Relaxed structures: R-3m KSmS2(10-14) on I4/mmm Ba3In2O6(001)

1 cell of KSmS2(10-14) on 2 of Ba3In2O6(001), with [1-210] along [010]; the film is strained by +1.9% and −3.6% in the plane and +0.7% along its normal. The learned potential PET-MAD placed the film on the substrate, for up to three pairs of terminations. DFT then relaxed up to 6 Å on each side of the interface, with the rest of the substrate held and the rest of the film rigid, and the same atoms of each slab alone.

The interface (18 Ba, 12 In, 7 K, 36 O, 14 S and 7 Sm atoms), relaxed in r2SCAN+rVV10:
94
Lattice="4.1927 0 0 0 8.3855 0 0 0 64" pbc="T T F"
O 2.092 2.101 6.727
O 2.092 6.294 6.727
Ba 0.002 4.19 7.049
Ba 0.002 8.383 7.049
In 2.096 2.098 8.787
In 2.096 6.29 8.787
O 2.096 0.001 9.187
O 4.192 2.096 9.184
O 2.096 4.193 9.187
O 4.192 6.288 9.184
Ba 4.192 4.191 10.995
Ba 4.192 8.384 10.995
O 2.096 0 12.809
O 0 2.096 12.809
O 2.096 4.193 12.809
O 0 6.289 12.809
In 2.096 2.096 13.203
In 2.096 6.289 13.203
Ba 0 0 14.947
Ba 0 4.193 14.947
O 2.096 2.096 15.285
O 2.096 6.289 15.285
O 0 0 17.493
O 0 4.193 17.493
Ba 2.096 2.096 17.831
Ba 2.096 6.289 17.831
In 0 0 19.575
In 0 4.193 19.575
O 2.096 0 19.969
O 0 2.096 19.969
O 2.096 4.193 19.969
O 0 6.289 19.969
Ba 2.096 2.096 21.775
Ba 2.096 6.289 21.775
O 2.096 0 23.581
O 0 2.096 23.581
O 2.096 4.193 23.581
O 0 6.289 23.581
In 0 0 23.976
In 0 4.193 23.976
Ba 2.096 2.096 25.72
Ba 2.096 6.289 25.72
O 0 0 26.058
O 0 4.193 26.058
O 2.096 2.096 28.266
O 2.096 6.289 28.266
Ba 0 0 28.604
Ba 0 4.193 28.604
In 2.096 2.096 30.348
In 2.096 6.289 30.348
O 2.096 0 30.742
O 0 2.096 30.742
O 2.096 4.193 30.742
O 0 6.289 30.742
Ba 4.192 4.221 32.544
Ba 4.192 8.354 32.543
O 4.192 2.094 34.234
O 2.096 8.354 34.326
O 2.096 4.217 34.364
O 4.192 6.285 34.492
In 2.095 2.082 34.655
In 2.095 6.297 34.863
Ba 4.192 4.082 36.414
Ba 4.192 0.09 36.484
O 2.095 2.064 36.704
O 2.095 6.357 36.971
Sm 2.094 6.244 39.29
K 2.094 2.112 39.433
S 4.191 4.422 39.373
S 4.191 8.167 39.533
S 2.094 6.308 42.182
K 4.19 3.974 42.433
Sm 4.19 8.148 42.389
S 2.094 1.636 42.558
S 4.191 8.218 45.21
Sm 2.093 1.613 45.371
K 2.093 5.806 45.371
S 4.189 3.395 45.535
S 2.094 1.709 48.215
Sm 4.19 3.489 48.376
K 4.19 7.682 48.376
S 2.093 5.271 48.539
S 4.191 3.585 51.219
K 2.093 1.172 51.38
Sm 2.093 5.365 51.38
S 4.189 7.147 51.543
S 2.094 5.353 54.137
K 4.191 3.02 54.326
Sm 4.19 7.144 54.317
S 2.092 0.63 54.409
Sm 2.093 0.739 57.038
S 4.191 7.243 57.05
S 4.191 2.414 57.428
K 2.097 4.839 57.417

The strained slab of R-3m KSmS2(10-14) alone (7 K, 14 S and 7 Sm atoms), relaxed in r2SCAN+rVV10:
28
Lattice="4.1927 0 0 0 8.3855 0 0 0 32" pbc="T T F"
K 2.092 1.992 6.858
S 4.188 4.362 6.856
Sm 2.092 6.098 7.22
S 4.188 8.017 7.203
S 2.092 6.2 9.905
K 4.189 3.856 10.009
Sm 4.189 8.12 9.994
S 2.092 1.564 10.165
S 4.189 8.13 12.836
Sm 2.092 1.524 12.996
K 2.092 5.717 12.996
S 4.188 3.307 13.16
S 2.093 1.62 15.84
Sm 4.189 3.4 16.001
K 4.189 7.593 16.001
S 2.092 5.183 16.164
S 4.189 3.496 18.844
K 2.092 1.084 19.005
Sm 2.092 5.276 19.005
S 4.188 7.059 19.169
S 2.093 5.264 21.762
Sm 4.189 7.056 21.943
S 2.091 0.541 22.034
K 4.19 2.932 21.951
Sm 2.092 0.651 24.663
S 4.189 7.154 24.675
K 2.095 4.75 25.042
S 4.189 2.325 25.053
